Relaxed point defects in Tl3VO4 (P63)

Each is one defect in a periodic cell, named by the atoms that it adds and removes. Nearby atoms may have rearranged, and its site needn't be the most stable one. Unless it was free, the lattice is the bulk crystal's, which may come from another functional.

One O vacancy (O23Tl18V6, charge +2), loosely relaxed in r2SCAN:
47
Lattice="8.6659 0 -5.2946 -4.3329 7.5049 -5.2946 4.3329 7.5049 5.2946" pbc="T T T"
O 3.325 11.258 -5.972
O 5.913 12.323 -6
O -0.442 6.594 -5.761
O 7.426 3.951 -5.482
O 8.31 6.58 -5.473
Tl 6.198 9.811 -5.484
Tl 1.572 8.111 -5.316
Tl 4.987 4.814 -5.228
V -0.038 5.016 -5.208
V 8.63 5.008 -4.915
O -0.041 5.001 -3.45
O 8.637 5.001 -3.082
O 9.058 8.548 -3.073
O -1.531 10.375 -3.068
O 6.98 10.447 -3.053
O 1.161 11.214 -3.058
O 4.765 0.871 -3.045
Tl 7.539 2.313 -2.959
O 2.648 2.765 -3.009
O 5.378 3.623 -3.05
Tl 6.833 7.328 -2.985
O 0.57 8.437 -3.013
O 9.675 11.341 -3.003
Tl 3.451 10.242 -2.7
Tl 6.697 12.922 -2.713
V 4.256 2.43 -2.505
Tl 2.295 5.346 -2.537
Tl -1.494 6.859 -2.531
V 0.06 10 -2.516
V 8.585 10.108 -2.51
V 8.644 5.023 -1.24
O 4.303 2.443 -0.754
O 0.021 10.047 -0.765
O 8.569 10.054 -0.76
O 8.025 6.523 -0.727
O 3.134 11.399 -0.504
O 5.852 12.088 -0.494
O 1.477 4.502 -0.198
Tl 5.338 4.728 -0.189
Tl 10.044 8.022 -0.192
Tl 6.188 9.585 -0.032
Tl 0.813 12.35 -0.029
Tl 1.967 1.954 0.057
Tl 1.614 8.266 0.054
Tl 2.876 5.408 2.328
Tl 7.079 6.921 2.62
Tl 3.409 10.329 2.771

One O vacancy (O23Tl18V6, charge +1, atomic moments summing to 0.3 μB), loosely relaxed in r2SCAN:
47
Lattice="8.6659 0 -5.2946 -4.3329 7.5049 -5.2946 4.3329 7.5049 5.2946" pbc="T T T"
O 5.921 12.37 -6.081
O 1.517 4.546 -5.639
O -0.417 6.594 -5.6
O 7.398 3.987 -5.517
O 8.36 6.593 -5.522
Tl 6.216 9.875 -5.505
Tl 4.915 4.81 -5.213
Tl 1.596 8.135 -5.224
V -0.033 5.007 -5.062
V 8.635 5.013 -4.967
O -0.022 4.997 -3.301
O 4.642 0.854 -3.133
O 5.416 3.551 -3.054
O 8.647 5.016 -3.14
O 8.998 8.547 -3.073
O -1.503 10.434 -3.067
O 7.019 10.531 -3.128
O 1.214 11.13 -3.144
Tl 7.549 2.288 -3.003
O 2.667 2.9 -3.035
Tl 6.809 7.353 -3.04
O 0.453 8.394 -3.026
O 9.774 11.266 -3.017
Tl 3.675 10.571 -2.695
Tl 6.275 12.957 -2.723
Tl 2.908 14.033 -2.678
V 4.232 2.408 -2.527
Tl 2.327 5.392 -2.497
Tl -1.538 6.854 -2.505
V 0.078 9.995 -2.532
V 8.581 10.131 -2.527
V 8.643 5.036 -1.308
O 4.292 2.401 -0.778
O 7.682 3.736 -0.769
O 7.984 6.523 -0.808
O 0.053 10.069 -0.781
O 8.542 10.076 -0.779
O 3.112 11.399 -0.323
O 1.47 4.457 -0.238
Tl 5.368 4.685 -0.21
Tl 9.995 8.009 -0.204
Tl 1.989 1.884 0.056
Tl 1.663 8.34 0.058
Tl 6.201 9.538 0.063
Tl 0.785 12.37 0.066
Tl 2.902 5.431 2.281
Tl 3.435 10.288 2.799

One Tl vacancy (O24Tl17V6, charge -1), loosely relaxed in r2SCAN:
47
Lattice="8.6659 0 -5.2946 -4.3329 7.5049 -5.2946 4.3329 7.5049 5.2946" pbc="T T T"
O 7.48 3.952 -5.907
O -0.343 6.557 -5.842
O 5.877 12.068 -5.81
O 8.126 6.685 -5.722
Tl 5.128 4.763 -5.369
Tl 6.328 9.568 -5.421
V 8.616 5.092 -5.277
Tl 1.515 8.229 -5.329
O 0.034 4.988 -3.543
O 8.622 5.003 -3.513
O 4.311 12.516 -3.514
O 5.58 3.551 -3.263
O 4.688 0.876 -3.2
O 2.818 3.004 -3.24
O 9.036 8.402 -3.167
O 7.146 10.502 -3.199
O 1.101 11.119 -3.183
O 9.904 11.09 -3.18
O 0.371 8.376 -3.096
O -1.629 10.386 -2.928
Tl 2.413 5.455 -2.753
Tl -1.579 6.849 -2.755
V 4.361 2.486 -2.663
Tl 7.922 2.724 -2.739
Tl 7.087 6.827 -2.726
Tl 3.478 10.254 -2.743
Tl 6.677 12.961 -2.73
V -0.031 9.97 -2.56
V 8.691 10.001 -2.644
O 4.429 2.519 -0.943
O 8.678 10.003 -0.891
O 0.078 9.985 -0.801
O 5.888 11.984 -0.575
O 7.469 3.911 -0.535
O 1.523 4.827 -0.546
O 8.283 6.616 -0.514
O 3.135 11.384 -0.539
Tl 5.066 4.73 -0.095
Tl 1.567 8.107 -0.072
Tl 10.237 8.181 -0.084
Tl 6.341 9.53 -0.064
Tl 0.797 12.254 -0.056
V 8.65 5.025 0.023
V 4.348 12.479 0.001
Tl 2.349 5.346 2.483
Tl 7.087 6.855 2.609
Tl 3.61 10.236 2.621

One interstitial O atom (O25Tl18V6, charge -2), loosely relaxed in r2SCAN:
49
Lattice="8.6659 0 -5.2946 -4.3329 7.5049 -5.2946 4.3329 7.5049 5.2946" pbc="T T T"
O -0.661 6.303 -5.867
O 7.519 3.973 -5.81
O 5.943 12.159 -5.814
Tl 6.329 9.638 -5.385
Tl 5.126 4.836 -5.275
V 8.68 5.126 -5.266
Tl 1.569 8.083 -4.935
O -0.489 8.526 -3.579
O 4.34 12.65 -3.574
O 0.061 4.983 -3.518
O 8.67 5.132 -3.498
O 1.34 10.713 -3.406
O 2.794 2.549 -3.254
O 5.534 3.431 -3.298
O 7.24 10.58 -3.306
O -1.408 11.027 -3.228
O 10.008 11.045 -3.191
O 4.847 0.723 -3.027
O 8.994 8.426 -2.973
Tl 3.695 9.834 -2.751
V -0.106 10.009 -2.783
Tl 7.923 2.825 -2.73
Tl 2.622 5.553 -2.728
Tl -1.73 6.561 -2.679
Tl 7.086 6.901 -2.709
Tl 6.641 13.071 -2.686
V 4.363 2.335 -2.634
O 2.252 7.904 -2.583
V 8.721 10.058 -2.612
O -0.031 9.88 -1.04
O 4.305 2.555 -0.91
O 8.641 10.177 -0.856
O 7.52 4.006 -0.61
O 8.339 6.706 -0.56
O 5.879 12.007 -0.586
O 1.576 4.731 -0.525
O -0.437 6.68 -0.535
O 3.232 11.047 -0.354
Tl 1.803 8.135 -0.284
Tl 6.286 9.516 -0.199
Tl 0.906 12.073 -0.128
Tl 2.056 2.123 0.026
Tl 5.142 4.704 -0.007
V 8.702 5.112 -0.005
Tl 10.244 8.334 -0.044
V 4.3 12.346 0.032
Tl 7.075 6.847 2.524
Tl 2.314 5.838 2.62
Tl 3.675 10.203 2.618

One interstitial O atom (O25Tl18V6, charge -1, atomic moments summing to 0.8 μB), loosely relaxed in r2SCAN:
49
Lattice="8.6659 0 -5.2946 -4.3329 7.5049 -5.2946 4.3329 7.5049 5.2946" pbc="T T T"
O 7.456 4.017 -5.876
O -0.454 6.414 -5.891
O 5.961 12.105 -5.854
Tl 5.048 4.762 -5.289
Tl 6.305 9.627 -5.338
Tl 1.523 8.154 -4.867
O 4.354 12.614 -3.605
O 0.04 5.005 -3.521
O 8.682 5.072 -3.546
O -0.521 8.536 -3.461
O 1.39 10.602 -3.419
O 5.562 3.424 -3.267
O 7.204 10.605 -3.253
O 2.831 2.613 -3.216
O 8.951 8.423 -3.237
O 9.966 11.042 -3.245
O 4.85 0.714 -3.092
V -0.111 10.059 -2.77
Tl 7.95 2.79 -2.727
Tl 2.555 5.488 -2.732
Tl 7.074 6.83 -2.703
V 8.708 10.026 -2.676
V 4.4 2.313 -2.626
Tl -1.781 6.551 -2.626
Tl 3.742 9.941 -2.643
Tl 6.643 13.066 -2.65
O 2.27 7.861 -2.225
O -0.071 10.018 -1.012
O 4.371 2.449 -0.886
O 8.702 10.025 -0.919
O 7.528 4.028 -0.663
O 1.525 4.663 -0.613
O 8.432 6.696 -0.617
O 5.891 11.943 -0.551
O -0.418 6.7 -0.514
O 3.175 11.197 -0.436
Tl 1.505 8.245 -0.222
Tl 6.339 9.465 -0.149
Tl 0.856 12.205 -0.102
Tl 2.068 2.097 0.017
Tl 5.135 4.67 0.002
V -0.006 5.102 -0.01
V 8.731 5.097 -0.041
Tl 10.334 8.292 -0.027
V 4.33 12.396 0.025
O 3.015 3.621 1.962
Tl 7.115 6.807 2.546
Tl 2.283 5.863 2.625
Tl 3.662 10.237 2.607

One interstitial Tl atom (O24Tl19V6, charge +3), loosely relaxed in r2SCAN:
49
Lattice="8.6659 0 -5.2946 -4.3329 7.5049 -5.2946 4.3329 7.5049 5.2946" pbc="T T T"
O 7.426 3.98 -5.84
O 1.592 4.619 -5.821
O -0.366 6.61 -5.797
O 5.87 11.977 -5.825
Tl 1.566 8.187 -5.736
Tl 5.081 4.807 -5.403
Tl 6.319 9.498 -5.38
V 0.037 5.03 -5.292
V 4.323 12.454 -5.282
O 8.724 5.004 -3.574
O 0.036 4.966 -3.514
O 4.3 12.408 -3.469
O 2.734 3.034 -3.281
O 4.708 0.955 -3.162
O 5.523 3.637 -3.19
O 0.587 8.427 -3.161
O 8.993 8.417 -3.214
O -1.421 10.451 -3.216
O 1.301 11.165 -3.151
O 9.745 11.155 -3.152
O 7.012 10.44 -3.113
Tl 7.92 2.723 -2.775
Tl 6.763 12.952 -2.813
V 4.334 2.546 -2.672
Tl 2.169 5.053 -2.711
Tl -1.559 6.848 -2.703
Tl 7.091 6.759 -2.685
Tl 3.485 10.543 -2.696
Tl 2.777 7.79 -2.569
V 0.106 10.018 -2.621
V 8.596 10.009 -2.611
O 4.298 2.555 -0.936
O 0.068 10.009 -0.882
O 8.629 9.976 -0.872
O 7.456 3.882 -0.556
O 1.557 4.431 -0.635
O -0.275 6.608 -0.554
O 3.196 11.406 -0.612
O 8.321 6.546 -0.482
Tl 6.255 9.539 -0.2
Tl 5.1 4.816 -0.091
Tl 10.27 8.188 -0.085
Tl 0.78 12.338 -0.063
Tl 1.981 1.949 -0.044
V 0.016 5.008 -0.014
Tl 1.487 8.223 0.137
Tl 2.398 5.466 2.618
Tl 7.043 6.873 2.558
Tl 3.415 10.189 2.633

One interstitial Tl atom (O24Tl19V6, charge +1), relaxed in r2SCAN:
49
Lattice="8.6659 0 -5.2946 -4.3329 7.5049 -5.2946 4.3329 7.5049 5.2946" pbc="T T T"
Tl 4.337 7.506 -9.427
O 7.492 3.9 -5.815
O -0.368 6.566 -5.818
O 5.876 12.038 -5.821
Tl 5.131 4.813 -5.386
Tl 1.599 8.177 -5.384
Tl 6.28 9.534 -5.389
V 8.684 5.002 -5.267
O 0.02 4.988 -3.52
O 8.673 5.017 -3.513
O 4.317 12.512 -3.517
O 4.699 0.94 -3.203
O 2.788 2.998 -3.169
O 5.534 3.641 -3.19
O 0.379 8.397 -3.191
O 9.004 8.425 -3.174
O -1.547 10.469 -3.193
O 7.088 10.492 -3.203
O 1.194 11.097 -3.166
O 9.849 11.104 -3.197
Tl 7.838 2.848 -2.675
Tl 2.393 5.485 -2.731
Tl -1.453 6.789 -2.68
Tl 7.062 6.832 -2.719
Tl 3.551 10.206 -2.729
Tl 6.616 12.877 -2.684
V 4.348 2.526 -2.64
V 0.005 9.982 -2.638
V 8.642 10.014 -2.644
O 4.366 2.525 -0.882
O 0 9.969 -0.879
O 8.628 10.032 -0.886
O 5.872 11.999 -0.553
O 7.46 3.935 -0.544
O 1.579 4.537 -0.53
O -0.344 6.589 -0.53
O 8.304 6.617 -0.523
O 3.132 11.371 -0.522
Tl 2.074 2.157 -0.14
Tl 10.108 8.247 -0.136
Tl 0.833 12.137 -0.134
Tl 5.116 4.817 -0.043
V 8.665 5.026 0.024
Tl 1.611 8.176 -0.046
Tl 6.28 9.522 -0.046
V 4.326 12.489 0.021
Tl 2.382 5.468 2.583
Tl 7.076 6.839 2.582
Tl 3.548 10.212 2.583

One interstitial Tl atom (O24Tl19V6, charge +2, atomic moments summing to 0.8 μB), loosely relaxed in r2SCAN:
49
Lattice="8.6659 0 -5.2946 -4.3329 7.5049 -5.2946 4.3329 7.5049 5.2946" pbc="T T T"
Tl 4.334 7.528 -9.356
O 7.495 3.815 -5.79
O -0.424 6.622 -5.804
O 5.914 12.065 -5.816
Tl 6.287 9.575 -5.358
Tl 5.158 4.769 -5.34
V 8.684 4.929 -5.263
V -0.088 5.037 -5.266
Tl 1.58 8.173 -5.332
O -0.06 5.03 -3.508
O 8.688 4.971 -3.505
O 4.347 12.523 -3.517
O 4.739 0.912 -3.213
O 2.874 3.024 -3.241
O 5.633 3.589 -3.191
O 0.286 8.349 -3.166
O 8.984 8.45 -3.234
O -1.527 10.511 -3.25
O 7.078 10.523 -3.189
O 1.244 10.992 -3.233
O 9.845 11.127 -3.233
V 4.397 2.505 -2.662
Tl 2.341 5.471 -2.71
Tl 7.076 6.801 -2.701
V -0.006 9.97 -2.662
V 8.644 10.026 -2.671
Tl 3.595 10.249 -2.67
Tl 7.884 2.849 -2.598
Tl -1.5 6.779 -2.606
Tl 6.608 12.907 -2.612
O 4.367 2.503 -0.907
O -0.027 10.02 -0.904
O 8.674 10.018 -0.909
O 7.48 4.004 -0.578
O -0.345 6.507 -0.553
O 5.776 12.017 -0.553
O 1.576 4.459 -0.529
O 8.367 6.662 -0.506
O 3.032 11.448 -0.535
Tl 2.109 2.113 -0.148
Tl 1.591 8.179 -0.087
Tl 10.126 8.273 -0.136
Tl 6.309 9.533 -0.064
Tl 0.773 12.149 -0.118
Tl 5.109 4.769 -0.024
V 8.705 5.061 0.026
Tl 7.081 6.85 2.545
Tl 3.527 10.221 2.541
Tl 2.376 5.475 2.558

O in place of one V atom (O25Tl18V5, charge +1), loosely relaxed in r2SCAN:
48
Lattice="8.6659 0 -5.2946 -4.3329 7.5049 -5.2946 4.3329 7.5049 5.2946" pbc="T T T"
O 6.138 12.143 -5.88
O 7.342 4.151 -5.838
O 1.619 4.798 -5.831
O -0.56 6.623 -5.78
Tl 1.461 8.268 -5.556
O 3.305 11.101 -5.629
O 8.292 5.06 -5.473
Tl 4.918 4.98 -5.419
Tl 6.343 9.447 -5.367
V -0.008 5.052 -5.339
O 7.787 6.321 -5.291
O 4.518 12.595 -3.8
O -0.046 4.989 -3.578
O 9.886 11.043 -3.272
O 4.622 1.07 -3.23
O 2.658 3.116 -3.197
O 5.396 3.799 -3.249
Tl -1.677 6.915 -3.157
O 7.143 10.459 -3.212
O 0.514 8.232 -3.111
O 9.042 8.316 -3.089
O 0.984 11.043 -3.132
Tl 2.288 5.629 -3.017
Tl 3.5 10.291 -2.994
Tl 7.695 2.664 -2.86
Tl 7.452 6.594 -2.886
O -1.661 10.017 -2.918
Tl 6.804 12.985 -2.937
V 4.235 2.663 -2.68
V 8.69 9.984 -2.662
O 8.643 4.8 -2.49
V 0.018 9.77 -2.523
O 4.26 2.657 -0.934
O 8.69 10.107 -0.924
O 0.113 9.792 -0.79
O 7.921 6.498 -0.575
O 3.276 11.347 -0.645
V 8.661 4.939 -0.239
Tl 6.267 9.699 -0.192
Tl 0.859 12.136 -0.245
Tl 1.9 2.89 -0.118
Tl 10.088 8.142 -0.102
Tl 5.068 4.955 0.021
Tl 1.722 7.808 0.06
O 2.669 5.222 0.734
Tl 7.156 6.857 2.402
Tl 3.571 10.287 2.514
Tl 2.176 4.841 2.648

O in place of one V atom (O25Tl18V5, charge -1, atomic moments summing to 1.6 μB), loosely relaxed in r2SCAN:
48
Lattice="8.6659 0 -5.2946 -4.3329 7.5049 -5.2946 4.3329 7.5049 5.2946" pbc="T T T"
O 7.377 4.068 -5.986
O 7.659 6.322 -5.873
O 1.617 4.627 -5.75
O -0.441 6.586 -5.746
O 3.503 11.136 -5.625
O 6.093 12.219 -5.488
Tl 1.648 8.135 -5.363
Tl 6.18 9.646 -5.381
Tl 4.968 4.972 -5.297
V 0.03 5.011 -5.234
V 4.44 12.47 -5.115
O -0.008 5.003 -3.49
O 4.814 0.989 -3.263
O 4.34 12.495 -3.344
O 5.513 3.757 -3.164
Tl -1.686 6.985 -3.186
O 9.708 11.212 -3.245
O 0.412 8.368 -3.079
O 9.05 8.458 -3.097
O 7 10.418 -3.089
O 1.034 11.137 -3.109
O 2.824 2.978 -3.036
O 8.656 4.97 -3.044
O -1.675 10.251 -3.036
Tl 7.961 2.793 -2.794
Tl 6.749 12.965 -2.772
Tl 7.13 6.635 -2.655
Tl 3.464 10.234 -2.735
V 4.441 2.537 -2.617
V -0.06 9.943 -2.557
V 8.601 10.048 -2.61
Tl 2.399 5.478 -2.533
O 4.524 2.449 -0.878
O 8.682 10.115 -0.864
O -0.019 9.955 -0.804
O -0.412 5.075 -0.611
O 3.23 11.316 -0.449
Tl 1.946 2.468 -0.315
O 8.222 6.528 -0.34
Tl 10.199 8.087 -0.253
O 2.594 4.736 -0.196
Tl 0.74 12.287 -0.231
Tl 5.112 4.848 -0.071
Tl 1.241 7.889 -0.121
Tl 6.359 9.637 -0.025
Tl 2.086 5.204 1.975
Tl 3.336 10.232 2.227
Tl 7.16 6.931 2.491

O in place of one V atom (O25Tl18V5, charge -3), loosely relaxed in r2SCAN:
48
Lattice="8.6659 0 -5.2946 -4.3329 7.5049 -5.2946 4.3329 7.5049 5.2946" pbc="T T T"
O 7.645 5.66 -6.177
O -0.218 6.604 -5.916
O 6.986 3.424 -5.741
O 3.381 11.304 -5.749
O 6.045 12.152 -5.555
Tl 5.159 5.002 -5.357
Tl 6.286 9.624 -5.376
Tl 1.602 8.33 -5.273
V 4.394 12.506 -5.142
O 0.016 5.002 -3.637
O 4.313 12.483 -3.376
O 4.789 1.077 -3.202
O 8.899 5.328 -3.25
O 7.071 10.441 -3.151
O 2.808 3.062 -3.106
Tl 8.086 3.145 -3.082
O 5.5 3.855 -3.095
O 0.24 8.383 -3.144
O -1.596 10.546 -3.075
O 1.17 11.043 -3.142
O 9.783 11.236 -3.129
Tl -1.692 6.771 -3.03
O 9.111 8.501 -2.895
Tl 2.524 5.618 -2.804
Tl 3.487 10.207 -2.688
Tl 6.726 12.935 -2.739
V 4.403 2.643 -2.585
Tl 7.21 6.721 -2.61
V -0.058 9.989 -2.567
V 8.639 10.078 -2.526
O 4.418 2.569 -0.852
O -0.548 4.296 -0.814
O -0.053 10.046 -0.831
O 8.584 10.164 -0.774
O 3.099 11.456 -0.588
O 5.881 11.906 -0.623
O 2.55 4.991 -0.511
O 8.269 6.587 -0.336
Tl 1.858 2.82 -0.241
Tl 10.282 8.29 -0.097
Tl 0.729 12.256 -0.125
V 4.369 12.5 -0.069
Tl 4.935 5.014 0.007
Tl 6.361 9.532 0.034
Tl 0.979 6.818 0.079
Tl 3.375 10.198 2.387
Tl 7.181 6.95 2.558
Tl 2.429 5.549 2.726

O in place of one V atom (O25Tl18V5, charge -2, atomic moments summing to 0.8 μB), loosely relaxed in r2SCAN:
48
Lattice="8.6659 0 -5.2946 -4.3329 7.5049 -5.2946 4.3329 7.5049 5.2946" pbc="T T T"
O 7.553 5.761 -6.245
O -0.311 6.561 -5.888
O 3.248 11.394 -5.776
O 5.979 12.015 -5.566
O 7.087 3.633 -5.477
Tl 1.57 8.363 -5.415
Tl 4.999 4.962 -5.341
Tl 6.317 9.512 -5.332
V 4.367 12.478 -5.123
O 0.097 5.017 -3.623
O 4.284 12.432 -3.36
O 8.912 5.292 -3.293
Tl -1.65 6.91 -3.25
O 0.304 8.39 -3.208
O 4.75 1.113 -3.143
O 2.775 3.132 -3.12
O 5.469 3.883 -3.095
O 7.136 10.391 -3.142
O -1.551 10.534 -3.117
O 1.199 11.084 -3.058
O 9.858 11.174 -3.106
Tl 8.059 3.098 -2.986
O 9.185 8.442 -2.934
Tl 2.515 5.716 -2.831
Tl 6.75 12.88 -2.821
Tl 3.493 10.155 -2.679
V 4.351 2.698 -2.572
V -0.027 9.976 -2.574
Tl 7.197 6.678 -2.538
V 8.705 10.01 -2.533
O -0.756 4.403 -1.02
O 4.339 2.671 -0.831
O -0.063 9.967 -0.838
O 8.642 10.083 -0.779
O 5.979 11.988 -0.601
O 2.46 5.159 -0.493
O 3.235 11.301 -0.486
O 8.362 6.595 -0.302
Tl 1.803 2.936 -0.239
Tl 0.82 12.164 -0.159
V 4.433 12.48 -0.051
Tl 10.305 8.289 -0.015
Tl 6.386 9.55 0.005
Tl 4.963 5.014 0.083
Tl 0.859 6.705 0.157
Tl 3.414 10.158 2.133
Tl 7.176 6.942 2.555
Tl 2.426 5.518 2.834

O in place of one Tl atom (O25Tl17V6, charge +1), loosely relaxed in r2SCAN:
48
Lattice="8.6659 0 -5.2946 -4.3329 7.5049 -5.2946 4.3329 7.5049 5.2946" pbc="T T T"
O 6.096 12.16 -6.067
O 3.316 11.33 -5.893
O 7.711 3.868 -5.78
O -0.45 6.472 -5.825
O 7.71 6.613 -5.639
Tl 5.17 4.763 -5.485
Tl 1.493 8.128 -5.537
V 4.455 12.465 -5.37
V 8.523 5.232 -5.198
Tl 6.341 9.266 -5.219
O 0.005 4.891 -3.573
O 4.554 12.353 -3.647
O 8.621 5.114 -3.457
O 5.456 3.665 -3.266
O 4.717 0.932 -3.18
O 2.72 2.974 -3.178
O 0.512 8.377 -3.179
O 7.252 10.494 -3.17
O 10.042 10.917 -3.215
Tl 2.444 5.465 -3.124
Tl -1.674 6.859 -3.118
O 9.034 8.307 -3.132
O 0.354 11.281 -3.094
Tl 7.673 2.607 -2.867
Tl 3.38 10.24 -2.891
O -1.936 9.699 -2.66
Tl 6.842 12.928 -2.703
V 4.304 2.524 -2.65
Tl 6.986 6.885 -2.581
V 8.779 9.928 -2.616
V -0.188 9.761 -2.483
O 4.456 2.541 -0.936
O 8.776 9.963 -0.86
O 0.089 9.779 -0.771
O 3.195 11.241 -0.619
O 5.933 12.031 -0.539
O 1.64 5.479 -0.369
O 8.265 6.539 -0.45
Tl 5.044 4.768 -0.151
Tl 10.275 8.102 -0.087
Tl 6.375 9.541 -0.111
Tl 0.788 12.136 -0.096
V 4.328 12.395 -0.025
Tl 1.89 8.361 0.184
O 2.293 4.389 0.287
Tl 2.095 4.436 2.45
Tl 7.172 6.812 2.492
Tl 3.815 10.139 2.683

O in place of one Tl atom (O25Tl17V6, charge -1), loosely relaxed in r2SCAN:
48
Lattice="8.6659 0 -5.2946 -4.3329 7.5049 -5.2946 4.3329 7.5049 5.2946" pbc="T T T"
O 7.531 3.981 -5.92
O -0.347 6.536 -5.853
O 8.072 6.722 -5.709
O 5.885 12.066 -5.75
Tl 5.171 4.769 -5.397
Tl 1.551 8.17 -5.38
V 8.64 5.147 -5.288
Tl 6.282 9.504 -5.338
V 4.315 12.527 -5.247
O -1.509 9.922 -3.898
O 0.029 4.958 -3.563
O 8.649 5.053 -3.519
O 4.269 12.511 -3.492
O 2.866 3.02 -3.265
O 5.623 3.535 -3.312
O 4.698 0.859 -3.236
O 9.025 8.368 -3.186
O 7.166 10.478 -3.162
O 9.927 11.033 -3.224
O 1.052 11.052 -3.191
O 0.482 8.332 -3.024
Tl 2.423 5.471 -2.823
Tl -1.588 6.787 -2.788
Tl 3.458 10.218 -2.76
V 4.405 2.478 -2.702
Tl 8.01 2.733 -2.748
Tl 7.056 6.814 -2.703
V -0.115 9.915 -2.687
O -1.935 10.625 -2.68
Tl 6.674 12.929 -2.746
V 8.721 9.964 -2.639
O 4.506 2.495 -0.987
O -0.081 9.967 -0.889
O 8.75 9.977 -0.886
O 1.546 4.957 -0.589
O 3.114 11.361 -0.562
O 5.871 11.957 -0.592
O 7.464 3.932 -0.55
O 8.326 6.614 -0.52
Tl 1.52 8.179 -0.175
Tl 5.022 4.702 -0.12
Tl 6.375 9.513 -0.083
Tl 0.73 12.189 -0.114
Tl 10.295 8.171 -0.047
V 4.33 12.449 -0.017
Tl 2.269 5.642 2.603
Tl 7.072 6.875 2.615
Tl 3.661 10.212 2.641

O in place of one Tl atom (O25Tl17V6, charge -3), loosely relaxed in r2SCAN:
48
Lattice="8.6659 0 -5.2946 -4.3329 7.5049 -5.2946 4.3329 7.5049 5.2946" pbc="T T T"
O 7.746 3.795 -5.783
O 8.153 6.626 -5.813
O 5.865 11.975 -5.785
O -0.253 6.684 -5.717
Tl 5.375 4.749 -5.55
Tl 1.645 8.38 -5.476
O 3.108 11.336 -5.523
Tl 6.191 9.54 -5.414
V 0.007 5.056 -5.237
V 4.313 12.48 -5.183
Tl 9.043 1.733 -3.936
O 0.051 5.048 -3.509
O 8.802 5.147 -3.548
O 4.436 12.541 -3.45
O 4.84 1.168 -3.198
O 5.203 4.003 -3.187
O 9.016 8.442 -3.201
O 9.637 11.216 -3.161
O 2.635 2.938 -3.085
O 0.444 8.469 -3.15
O -1.662 10.375 -3.082
O 6.976 10.394 -3.097
O 1.033 11.233 -3.11
Tl 2.465 5.462 -2.844
Tl -1.49 6.861 -2.845
Tl 7.093 6.728 -2.746
Tl 3.435 10.385 -2.699
Tl 6.691 12.918 -2.681
V 4.302 2.677 -2.599
V -0.069 10.016 -2.597
V 8.587 10.006 -2.615
O 4.467 2.648 -0.871
O 8.651 10.002 -0.854
O -0.065 9.997 -0.837
O 0.954 1.021 -0.688
O 1.714 4.93 -0.543
O 8.258 6.527 -0.547
O 3.046 11.592 -0.543
O 5.859 11.984 -0.53
Tl 5.122 4.863 -0.076
Tl 1.532 8.201 -0.066
Tl 0.697 12.331 -0.054
V 0.119 5.096 0.01
Tl 10.172 8.15 -0.048
Tl 6.315 9.515 -0.007
Tl 2.384 5.391 2.622
Tl 4.164 9.73 2.966
Tl 6.666 7.287 3.167

O in place of one Tl atom (O25Tl17V6, charge -2, atomic moments summing to 0.8 μB), loosely relaxed in r2SCAN:
48
Lattice="8.6659 0 -5.2946 -4.3329 7.5049 -5.2946 4.3329 7.5049 5.2946" pbc="T T T"
O 8.001 3.717 -5.829
O -0.181 6.674 -5.778
O 5.832 12.045 -5.595
Tl 5.508 4.64 -5.497
O 3.077 11.394 -5.521
Tl 6.164 9.605 -5.353
Tl 1.578 8.451 -5.341
V 0.033 5.054 -5.239
V 4.238 12.557 -5.137
Tl 9.412 1.766 -4.328
O 0.09 5.076 -3.511
O 8.842 5.137 -3.534
O 4.233 12.72 -3.385
O 4.42 1.022 -3.181
O 5.197 3.747 -3.202
O 9.024 8.459 -3.223
O 0.326 8.48 -3.118
O 6.974 10.404 -3.061
O 1.003 11.214 -3.12
O 9.647 11.231 -3.127
O 2.494 3.067 -3.049
O -1.722 10.456 -3.044
Tl 2.487 5.555 -2.827
Tl 7.129 6.744 -2.813
Tl -1.513 6.776 -2.726
Tl 3.388 10.42 -2.685
Tl 6.65 12.91 -2.699
V 4.109 2.614 -2.562
V -0.131 10.045 -2.566
V 8.596 10.013 -2.606
O 1.125 0.699 -1.021
O 4.297 2.608 -0.844
O -0.104 10.049 -0.814
O 8.666 9.977 -0.841
O 8.239 6.579 -0.581
O -0.402 6.584 -0.546
O 3.049 11.608 -0.511
O 5.859 11.946 -0.544
O 1.895 4.996 -0.446
Tl 5.013 4.843 -0.077
Tl 1.545 8.257 -0.079
Tl 6.33 9.509 -0.074
V 0.264 5.08 0.025
Tl 0.695 12.412 -0.034
Tl 10.106 8.167 0.099
Tl 2.356 5.474 2.763
Tl 4.231 9.809 2.76
Tl 6.943 7.054 3

V in place of one O atom (O23Tl18V7, charge +1, atomic moments summing to 3.2 μB), loosely relaxed in r2SCAN:
48
Lattice="8.6659 0 -5.2946 -4.3329 7.5049 -5.2946 4.3329 7.5049 5.2946" pbc="T T T"
O 7.429 3.786 -5.896
O 8.207 6.499 -5.791
O -0.312 6.69 -5.808
O 3.188 11.232 -5.846
V 6.665 13.363 -5.532
Tl 5.132 4.832 -5.294
V 8.615 4.898 -5.333
V -0.128 5.086 -5.266
Tl 1.631 8.288 -5.278
Tl 6.177 9.823 -5.252
V 4.202 12.362 -5.055
O 8.7 4.859 -3.586
O -0.027 5.063 -3.53
O 4.593 0.917 -3.271
O 2.908 3.158 -3.278
O 5.701 3.47 -3.256
O 4.098 12.502 -3.331
O 9.097 8.449 -3.182
O -1.627 10.455 -3.191
O 1.125 11.06 -3.217
O 9.838 11.169 -3.219
O 0.292 8.391 -3.126
O 7.119 10.451 -3.03
V 4.388 2.52 -2.681
Tl 8.081 2.601 -2.66
Tl 2.341 5.559 -2.714
Tl -1.682 6.847 -2.656
Tl 7.34 6.744 -2.626
V -0.065 9.988 -2.616
V 8.715 10.016 -2.597
Tl 6.554 12.915 -2.614
Tl 3.452 10.22 -2.452
O 4.366 2.527 -0.928
O -0.038 10.035 -0.861
O 9.229 6.19 -0.76
O 8.793 10.015 -0.841
O 1.53 4.494 -0.594
O 5.644 11.907 -0.631
O 2.828 11.64 -0.458
Tl 2.021 1.989 -0.13
Tl 5.204 4.761 -0.115
Tl 1.467 8.146 -0.137
Tl 6.394 9.53 -0.035
Tl 0.635 12.245 -0.029
Tl 10.538 8.702 0.12
Tl 2.469 5.4 2.054
Tl 3.544 10.249 2.438
Tl 6.971 6.902 2.684
